Relaxed structures from a DFT study of Ti(CH3NCH2)(N(CH3)2)3 adsorbed on Al-terminated Al3Ti(110)

They can include metastable forms and reference structures, such as a clean host or a free molecule. Learned potentials proposed many of the starting structures, and made any amorphous part.

A slab (Al88C8H23N4Ti25), relaxed in rev-vdW-DF2 with the first 64 atoms held:
148
Lattice="13.8447 0 0 -3.1364 13.4847 0 0 0 27.5" pbc="T T F"
Al 2.4 0.843 6
Al 9.322 0.843 6
Al 0.277 2.528 6
Al 7.2 2.528 6
Al 5.077 4.214 6
Al 11.999 4.214 6
Al 2.954 5.9 6
Al 9.877 5.9 6
Al 0.832 7.585 6
Al 7.754 7.585 6
Al -1.291 9.271 6
Al 5.631 9.271 6
Al 3.509 10.956 6
Al 10.431 10.956 6
Al 1.386 12.642 6
Al 8.309 12.642 6
Al 0 0 7.355
Ti 6.922 0 7.355
Al 4.8 1.686 7.355
Ti 11.722 1.686 7.355
Ti 2.677 3.371 7.355
Al 9.599 3.371 7.355
Al 0.554 5.057 7.355
Ti 7.477 5.057 7.355
Ti -1.568 6.742 7.355
Al 5.354 6.742 7.355
Ti 3.232 8.428 7.355
Al 10.154 8.428 7.355
Al 1.109 10.114 7.355
Ti 8.031 10.114 7.355
Ti -1.014 11.799 7.355
Al 5.909 11.799 7.355
Al 2.4 0.843 8.71
Al 9.322 0.843 8.71
Al 0.277 2.528 8.71
Al 7.2 2.528 8.71
Al 5.077 4.214 8.71
Al 11.999 4.214 8.71
Al 2.954 5.9 8.71
Al 9.877 5.9 8.71
Al 0.832 7.585 8.71
Al 7.754 7.585 8.71
Al -1.291 9.271 8.71
Al 5.631 9.271 8.71
Al 3.509 10.956 8.71
Al 10.431 10.956 8.71
Al 1.386 12.642 8.71
Al 8.309 12.642 8.71
Ti 0 0 10.066
Al 6.922 0 10.066
Ti 4.8 1.686 10.066
Al 11.722 1.686 10.066
Al 2.677 3.371 10.066
Ti 9.599 3.371 10.066
Ti 0.554 5.057 10.066
Al 7.477 5.057 10.066
Al -1.568 6.742 10.066
Ti 5.354 6.742 10.066
Al 3.232 8.428 10.066
Ti 10.154 8.428 10.066
Ti 1.109 10.114 10.066
Al 8.031 10.114 10.066
Al -1.014 11.799 10.066
Ti 5.909 11.799 10.066
Al 2.392 0.837 11.362
Al 9.315 0.839 11.417
Al 0.274 2.53 11.407
Al 7.198 2.517 11.419
Al 5.082 4.2 11.414
Al 11.999 4.221 11.413
Al 2.966 5.891 11.396
Al 9.879 5.907 11.411
Al 0.846 7.593 11.44
Al 7.757 7.589 11.42
Al -1.28 9.282 11.368
Al 5.641 9.271 11.415
Al 3.519 10.957 11.379
Al 8.3 12.64 11.383
Al 10.428 10.958 11.459
Al 1.379 12.632 11.468
Ti -1.567 6.752 12.748
Ti 3.273 8.408 12.744
Ti 11.705 1.695 12.767
Ti 2.674 3.357 12.777
Ti 7.481 5.049 12.78
Ti 8.037 10.133 12.797
Ti -1.029 11.79 12.76
Ti 3.766 13.452 12.8
Al 1.121 10.083 12.888
Al 10.663 13.474 12.892
Al 4.772 1.626 13.034
Al 9.588 3.367 12.966
Al 0.557 5.069 12.991
Al 5.379 6.731 12.958
Al 10.168 8.474 13.029
Al 5.897 11.788 12.953
Al 2.339 0.816 13.948
Al 0.257 2.536 14.041
Al 2.997 5.873 14.034
Al 9.878 5.899 14.047
Al -1.303 9.279 14.037
Al 3.515 10.923 13.995
Al 8.268 12.652 13.998
Al 9.297 0.842 14.063
Al 7.187 2.507 14.068
Al 5.09 4.199 14.058
Al 11.989 4.226 14.059
Al 7.765 7.588 14.069
Al 5.644 9.256 14.062
Al 0.909 7.549 14.174
Al 10.532 11.122 14.293
Al 1.254 12.502 14.297
H 1.291 9.348 15.94
H 0.506 0.144 15.984
C 0.571 8.514 15.971
N -0.822 9.035 16.019
H -1.469 7.034 16.21
Ti -0.92 11.02 16.347
N 10.838 11.549 16.273
N 0.89 12.272 16.267
H 9.518 13.226 16.316
H 11.082 8.226 16.374
H 2.73 0.482 16.506
C -1.713 8.029 16.624
H 2.385 10.784 16.618
C 10.564 12.966 16.575
H 4.461 0.847 16.673
C 3.687 0.087 16.891
H 0.786 7.909 16.871
H 9.99 9.679 16.862
H 8.903 11.068 17.006
C 2.034 11.737 17.038
H 2.883 12.444 17.004
C 9.95 10.739 17.137
H 10.69 13.184 17.647
H -1.595 8 17.72
H 0.47 13.469 17.985
H 1.754 11.572 18.092
H 10.223 10.841 18.201
N -0.84 10.947 18.296
H 0.218 9.109 18.402
H -1.649 12.868 18.715
C -0.241 9.86 19.055
C -1.293 11.967 19.227
H -0.991 9.357 19.699
H 0.551 10.243 19.729
H -2.113 11.592 19.872
H -0.471 12.274 19.905

A slab (Al88C8H23N4Ti25), relaxed in rev-vdW-DF2 with the first 64 atoms held:
148
Lattice="13.8447 0 0 -3.1364 13.4847 0 0 0 27.5" pbc="T T F"
Al 2.4 0.843 6
Al 9.322 0.843 6
Al 0.277 2.528 6
Al 7.2 2.528 6
Al 5.077 4.214 6
Al 11.999 4.214 6
Al 2.954 5.9 6
Al 9.877 5.9 6
Al 0.832 7.585 6
Al 7.754 7.585 6
Al -1.291 9.271 6
Al 5.631 9.271 6
Al 3.509 10.956 6
Al 10.431 10.956 6
Al 1.386 12.642 6
Al 8.309 12.642 6
Al 0 0 7.355
Ti 6.922 0 7.355
Al 4.8 1.686 7.355
Ti 11.722 1.686 7.355
Ti 2.677 3.371 7.355
Al 9.599 3.371 7.355
Al 0.554 5.057 7.355
Ti 7.477 5.057 7.355
Ti -1.568 6.742 7.355
Al 5.354 6.742 7.355
Ti 3.232 8.428 7.355
Al 10.154 8.428 7.355
Al 1.109 10.114 7.355
Ti 8.031 10.114 7.355
Ti -1.014 11.799 7.355
Al 5.909 11.799 7.355
Al 2.4 0.843 8.71
Al 9.322 0.843 8.71
Al 0.277 2.528 8.71
Al 7.2 2.528 8.71
Al 5.077 4.214 8.71
Al 11.999 4.214 8.71
Al 2.954 5.9 8.71
Al 9.877 5.9 8.71
Al 0.832 7.585 8.71
Al 7.754 7.585 8.71
Al -1.291 9.271 8.71
Al 5.631 9.271 8.71
Al 3.509 10.956 8.71
Al 10.431 10.956 8.71
Al 1.386 12.642 8.71
Al 8.309 12.642 8.71
Ti 0 0 10.066
Al 6.922 0 10.066
Ti 4.8 1.686 10.066
Al 11.722 1.686 10.066
Al 2.677 3.371 10.066
Ti 9.599 3.371 10.066
Ti 0.554 5.057 10.066
Al 7.477 5.057 10.066
Al -1.568 6.742 10.066
Ti 5.354 6.742 10.066
Al 3.232 8.428 10.066
Ti 10.154 8.428 10.066
Ti 1.109 10.114 10.066
Al 8.031 10.114 10.066
Al -1.014 11.799 10.066
Ti 5.909 11.799 10.066
Al 2.392 0.838 11.361
Al 9.315 0.84 11.417
Al 0.274 2.531 11.407
Al 7.198 2.518 11.419
Al 5.082 4.2 11.414
Al 11.999 4.221 11.414
Al 2.966 5.891 11.397
Al 9.879 5.907 11.412
Al 0.846 7.594 11.441
Al 7.757 7.589 11.42
Al -1.28 9.283 11.369
Al 5.641 9.271 11.415
Al 3.519 10.957 11.379
Al 8.3 12.64 11.382
Al 10.429 10.959 11.459
Al 1.379 12.633 11.466
Ti -1.567 6.754 12.749
Ti 3.273 8.409 12.744
Ti 11.705 1.696 12.767
Ti 2.673 3.358 12.777
Ti 7.481 5.05 12.78
Ti 8.037 10.134 12.797
Ti -1.028 11.792 12.76
Ti 3.766 13.452 12.799
Al 1.121 10.084 12.887
Al 10.663 13.476 12.891
Al 4.772 1.627 13.032
Al 9.588 3.368 12.967
Al 0.557 5.071 12.992
Al 5.379 6.731 12.959
Al 10.168 8.476 13.031
Al 5.897 11.788 12.953
Al 2.338 0.817 13.947
Al 0.257 2.537 14.041
Al 2.997 5.874 14.035
Al 9.879 5.901 14.048
Al -1.302 9.282 14.038
Al 3.517 10.924 13.994
Al 8.267 12.654 13.997
Al 9.297 0.843 14.063
Al 7.186 2.508 14.068
Al 5.089 4.199 14.058
Al 11.988 4.228 14.059
Al 7.766 7.589 14.069
Al 5.644 9.257 14.062
Al 0.909 7.552 14.178
Al 10.532 11.125 14.291
Al 1.259 12.507 14.292
H 1.296 9.362 15.93
H 0.518 0.15 15.999
C 0.577 8.528 15.972
N -0.816 9.049 16.022
H -1.463 7.048 16.217
Ti -0.914 11.035 16.342
N 10.838 11.554 16.267
N 0.899 12.287 16.261
H 9.524 13.236 16.303
H 11.089 8.241 16.387
H 2.752 0.507 16.497
C -1.705 8.043 16.631
H 2.387 10.791 16.617
C 10.565 12.97 16.575
H 4.487 0.861 16.653
H 9.976 9.685 16.841
C 3.708 0.108 16.879
H 0.796 7.931 16.876
H 8.906 11.083 17.015
C 2.041 11.748 17.033
H 2.894 12.45 16.996
C 9.952 10.742 17.131
H -1.581 8.014 17.727
H 10.676 13.179 17.651
H 3.632 0.011 17.974
H 1.761 11.589 18.088
H 10.237 10.827 18.193
N -0.838 10.984 18.291
H 0.207 9.14 18.411
H -1.622 12.919 18.693
C -0.247 9.898 19.058
C -1.283 12.017 19.213
H -1.002 9.404 19.705
H 0.547 10.281 19.731
H -2.113 11.657 19.854
H -0.461 12.316 19.895

A slab (Al88C8H23N4Ti25), relaxed in rev-vdW-DF2 with the first 64 atoms held:
148
Lattice="13.8447 0 0 -3.1364 13.4847 0 0 0 27.5" pbc="T T F"
Al 2.4 0.843 6
Al 9.322 0.843 6
Al 0.277 2.528 6
Al 7.2 2.528 6
Al 5.077 4.214 6
Al 11.999 4.214 6
Al 2.954 5.9 6
Al 9.877 5.9 6
Al 0.832 7.585 6
Al 7.754 7.585 6
Al -1.291 9.271 6
Al 5.631 9.271 6
Al 3.509 10.956 6
Al 10.431 10.956 6
Al 1.386 12.642 6
Al 8.309 12.642 6
Al 0 0 7.355
Ti 6.922 0 7.355
Al 4.8 1.686 7.355
Ti 11.722 1.686 7.355
Ti 2.677 3.371 7.355
Al 9.599 3.371 7.355
Al 0.554 5.057 7.355
Ti 7.477 5.057 7.355
Ti -1.568 6.742 7.355
Al 5.354 6.742 7.355
Ti 3.232 8.428 7.355
Al 10.154 8.428 7.355
Al 1.109 10.114 7.355
Ti 8.031 10.114 7.355
Ti -1.014 11.799 7.355
Al 5.909 11.799 7.355
Al 2.4 0.843 8.71
Al 9.322 0.843 8.71
Al 0.277 2.528 8.71
Al 7.2 2.528 8.71
Al 5.077 4.214 8.71
Al 11.999 4.214 8.71
Al 2.954 5.9 8.71
Al 9.877 5.9 8.71
Al 0.832 7.585 8.71
Al 7.754 7.585 8.71
Al -1.291 9.271 8.71
Al 5.631 9.271 8.71
Al 3.509 10.956 8.71
Al 10.431 10.956 8.71
Al 1.386 12.642 8.71
Al 8.309 12.642 8.71
Ti 0 0 10.066
Al 6.922 0 10.066
Ti 4.8 1.686 10.066
Al 11.722 1.686 10.066
Al 2.677 3.371 10.066
Ti 9.599 3.371 10.066
Ti 0.554 5.057 10.066
Al 7.477 5.057 10.066
Al -1.568 6.742 10.066
Ti 5.354 6.742 10.066
Al 3.232 8.428 10.066
Ti 10.154 8.428 10.066
Ti 1.109 10.114 10.066
Al 8.031 10.114 10.066
Al -1.014 11.799 10.066
Ti 5.909 11.799 10.066
Al 2.404 0.834 11.417
Al 9.326 0.854 11.414
Al 0.285 2.524 11.359
Al 7.206 2.538 11.417
Al 5.083 4.214 11.415
Al 12.008 4.216 11.438
Al 2.956 5.895 11.408
Al 9.885 5.913 11.447
Al 0.829 7.575 11.385
Al 7.749 7.593 11.361
Al 5.623 9.274 11.415
Al 3.5 10.955 11.418
Al 10.429 10.954 11.366
Al 1.383 12.638 11.418
Al 8.304 12.648 11.414
Al -1.294 9.257 11.466
Ti 6.926 0.009 12.785
Ti 11.743 1.694 12.766
Ti 2.697 3.356 12.768
Ti 7.49 5.093 12.781
Ti -1.554 6.718 12.778
Ti 3.218 8.421 12.781
Ti 8.012 10.131 12.764
Ti -1.035 11.778 12.783
Al 0.557 5.004 12.939
Al 10.141 8.439 12.905
Al -3.135 13.477 12.938
Al 4.813 1.683 12.973
Al 9.677 3.467 13.044
Al 5.332 6.736 12.951
Al 1.058 10.073 13.026
Al 5.9 11.815 12.971
Al 0.316 2.472 13.962
Al 2.965 5.881 14.05
Al 0.821 7.524 13.988
Al 7.698 7.617 13.968
Al 10.41 10.993 13.976
Al 2.417 0.814 14.058
Al 9.34 0.873 14.053
Al 7.225 2.558 14.059
Al 5.099 4.216 14.064
Al 5.603 9.289 14.061
Al 3.497 10.962 14.061
Al 1.377 12.625 14.064
Al 8.298 12.666 14.059
Al 12.081 4.252 14.228
Al 9.943 6.026 14.254
Al -1.4 9.127 14.276
H 0.505 4.424 16.227
N 12.219 4.35 16.184
H 8.898 7.197 16.238
N -1.682 8.88 16.203
H 10.034 9.049 16.247
H 10.18 3.767 16.435
C 9.603 6.339 16.353
Ti 12.016 6.587 16.423
H -0.192 2.793 16.467
H 8.974 5.436 16.505
H 0.406 9.219 16.506
H 1.073 7.068 16.554
H 10.909 10.569 16.59
H 11.361 2.469 16.699
C -0.329 3.876 16.688
C 10.923 9.466 16.741
H -0.628 10.633 16.808
C 11.173 3.55 16.851
C -0.565 9.533 16.918
N 10.482 6.582 17.461
C 0.881 6.801 17.607
H -0.265 3.986 17.784
H 1.488 5.899 17.825
H 10.845 9.29 17.828
H 11.155 3.751 17.937
N -0.529 6.557 17.852
H -0.59 9.285 17.994
H 1.27 7.625 18.236
H 9.086 7.664 18.593
C 9.86 6.884 18.726
H 9.355 5.99 19.14
C -0.733 6.162 19.234
H 12.109 5.75 19.39
H 0 5.387 19.535
H 10.595 7.246 19.457
H -0.589 7.018 19.924

A slab (Al88C8H23N4Ti25, net moment 0.1 μB), relaxed in rev-vdW-DF2 with the first 64 atoms held:
148
Lattice="13.8447 0 0 -3.1364 13.4847 0 0 0 27.5" pbc="T T F"
Al 2.4 0.843 6
Al 9.322 0.843 6
Al 0.277 2.528 6
Al 7.2 2.528 6
Al 5.077 4.214 6
Al 11.999 4.214 6
Al 2.954 5.9 6
Al 9.877 5.9 6
Al 0.832 7.585 6
Al 7.754 7.585 6
Al -1.291 9.271 6
Al 5.631 9.271 6
Al 3.509 10.956 6
Al 10.431 10.956 6
Al 1.386 12.642 6
Al 8.309 12.642 6
Al 0 0 7.355
Ti 6.922 0 7.355
Al 4.8 1.686 7.355
Ti 11.722 1.686 7.355
Ti 2.677 3.371 7.355
Al 9.599 3.371 7.355
Al 0.554 5.057 7.355
Ti 7.477 5.057 7.355
Ti -1.568 6.742 7.355
Al 5.354 6.742 7.355
Ti 3.232 8.428 7.355
Al 10.154 8.428 7.355
Al 1.109 10.114 7.355
Ti 8.031 10.114 7.355
Ti -1.014 11.799 7.355
Al 5.909 11.799 7.355
Al 2.4 0.843 8.71
Al 9.322 0.843 8.71
Al 0.277 2.528 8.71
Al 7.2 2.528 8.71
Al 5.077 4.214 8.71
Al 11.999 4.214 8.71
Al 2.954 5.9 8.71
Al 9.877 5.9 8.71
Al 0.832 7.585 8.71
Al 7.754 7.585 8.71
Al -1.291 9.271 8.71
Al 5.631 9.271 8.71
Al 3.509 10.956 8.71
Al 10.431 10.956 8.71
Al 1.386 12.642 8.71
Al 8.309 12.642 8.71
Ti 0 0 10.066
Al 6.922 0 10.066
Ti 4.8 1.686 10.066
Al 11.722 1.686 10.066
Al 2.677 3.371 10.066
Ti 9.599 3.371 10.066
Ti 0.554 5.057 10.066
Al 7.477 5.057 10.066
Al -1.568 6.742 10.066
Ti 5.354 6.742 10.066
Al 3.232 8.428 10.066
Ti 10.154 8.428 10.066
Ti 1.109 10.114 10.066
Al 8.031 10.114 10.066
Al -1.014 11.799 10.066
Ti 5.909 11.799 10.066
Al 0.281 2.523 11.345
Al 2.402 0.838 11.411
Al 9.322 0.852 11.417
Al 7.207 2.534 11.421
Al 5.085 4.21 11.415
Al 12.009 4.222 11.423
Al 2.963 5.899 11.402
Al 0.83 7.581 11.441
Al 7.747 7.587 11.366
Al -1.291 9.272 11.443
Al 5.621 9.269 11.416
Al 3.502 10.948 11.416
Al 10.421 10.964 11.39
Al 1.383 12.638 11.411
Al 8.298 12.649 11.414
Al 9.88 5.915 11.451
Ti 12.266 6.722 12.743
Ti 11.739 1.707 12.779
Ti 2.701 3.351 12.76
Ti 7.489 5.081 12.794
Ti 3.212 8.402 12.792
Ti 8.006 10.129 12.765
Ti -1.036 11.806 12.751
Ti 3.78 13.478 12.788
Al 0.571 5.024 12.899
Al 10.139 8.443 12.916
Al 1.053 10.051 12.945
Al 10.688 13.465 12.935
Al 4.81 1.676 12.973
Al 5.331 6.725 12.951
Al 5.894 11.804 12.973
Al 9.67 3.467 13.095
Al 0.328 2.46 13.925
Al 2.966 5.877 14.04
Al 7.695 7.606 13.963
Al 10.395 10.991 14.025
Al 2.414 0.809 14.053
Al 9.324 0.859 14.056
Al 7.216 2.542 14.064
Al 5.093 4.208 14.066
Al 5.593 9.274 14.06
Al 3.481 10.938 14.064
Al 1.364 12.61 14.056
Al 8.29 12.664 14.062
Al 12.13 4.263 14.181
Al 0.724 7.422 14.235
Al -1.364 9.296 14.173
Al 9.959 6.064 14.259
H 10.305 8.672 16.029
C -0.534 8.993 16.013
H 0.774 4.831 16.065
N 0.068 7.628 16.104
H 0.267 9.754 16.11
N 12.562 4.292 16.242
N 10.113 6.554 16.21
H 0.492 3.106 16.332
H 10.762 3.158 16.325
Ti 12.219 6.307 16.348
H 8.647 8.105 16.318
H 12.24 2.227 16.582
C 0.135 4.119 16.612
C 9.711 7.922 16.574
C 11.75 3.192 16.805
H 9.494 4.587 16.764
H 1.914 8.27 16.936
H -1.221 9.197 16.854
H 8.258 5.839 16.954
C 9.338 5.629 17.065
H 1.536 6.554 17.22
C 1.097 7.562 17.164
H 0.302 4.234 17.696
H 9.813 8.081 17.659
H 11.612 3.277 17.895
H 9.619 5.747 18.127
H 0.675 7.817 18.148
N 12.214 6.527 18.302
H 11.788 8.62 18.34
H 12.61 4.518 18.88
C 11.976 7.778 19.014
C 12.418 5.501 19.312
H -0.999 8.047 19.647
H 11.104 7.685 19.693
H 11.533 5.411 19.976
H -0.565 5.757 19.963
